Relaxed surfaces of MnFeB2 (Amm2)

Miller indices refer to the conventional cell with roughly a = 2.9 Å, b = 2.9 Å, c = 7.6 Å. A slab's termination, or an adsorbate's site, needn't be the most stable one. Unless it was free, the lattice is the bulk crystal's, which may come from another functional.

A (111) slab (12 B, 6 Fe and 6 Mn atoms, net moment 26.8 μB), relaxed in r2SCAN with the first 8 atoms held:
24
Lattice="4.1046 0 0 -1.0688 4.0259 0 0 0 25.067" pbc="T T F"
B 1.952 3.763 11.159
Mn 3.074 1.906 11.324
Fe 0.968 0.282 11.736
B 1.009 2.447 11.898
B 1.952 1.633 13.169
Mn 2.005 3.802 13.334
Fe -0.101 2.177 13.746
B 1.009 0.317 13.908
B 0.026 0.006 7.186
Mn 0.037 2.126 7.28
B 2.091 2.689 7.722
Fe 2.05 0.516 7.771
B 2.988 1.877 9.122
Mn 0.027 0.012 9.316
Fe 0.965 2.409 9.74
B 2.07 0.553 9.895
B 0.889 3.527 15.179
Mn 2.005 1.67 15.352
Fe 4.012 0.05 15.721
B -0.035 2.204 15.929
Mn 0.913 3.58 17.34
B 0.869 1.401 17.375
Fe 2.933 1.97 17.67
B 3.98 0.052 17.866

A (001) slab (6 B, 3 Fe and 3 Mn atoms, net moment 14 μB), relaxed in r2SCAN with the first 4 atoms held:
12
Lattice="2.9621 0 0 0 2.9285 0 0 0 24.1945" pbc="T T F"
Fe 1.481 1.464 10.968
B 0 0 11.585
B 0 1.464 12.596
Mn 1.481 0 13.226
Fe 0 1.464 7.293
B 1.481 0 7.642
B 1.481 1.464 8.753
Mn 0 0 9.385
Fe 0 1.464 14.79
B 1.481 0 15.407
B 1.481 1.464 16.42
Mn 0 0 17.076

A (113) slab (14 B, 7 Fe and 7 Mn atoms, net moment 32.8 μB), relaxed in r2SCAN with the first 12 atoms held:
28
Lattice="4.1654 0 0 -1.0057 4.9409 0 0 0 24.582" pbc="T T F"
Fe 2.083 1.248 10.367
B 3.136 3.168 10.59
B 0 1.726 10.757
Mn 1.053 3.656 10.988
Fe 3.136 4.872 11.981
B 1.029 1.851 12.203
B 2.059 0.41 12.371
Mn 3.112 2.34 12.602
Fe 1.029 3.556 13.594
B 3.088 0.535 13.817
B 3.112 4.034 13.984
Mn 1.006 1.023 14.215
Fe 2.154 3.967 7.21
B 0.013 0.857 7.435
B 0.041 4.441 7.526
Mn 2.129 1.337 7.773
Fe 0.014 2.584 8.683
B 1.06 4.483 8.982
B 2.104 3.034 9.127
Mn 0.005 0.027 9.425
Fe 3.088 2.258 15.14
B -0.017 4.173 15.448
B 1.018 2.718 15.593
Mn 2.076 4.62 15.941
Fe 0.96 0.992 16.72
B 3.092 1.388 17.132
B 2.058 2.737 17.055
Mn -0.062 3.342 17.456
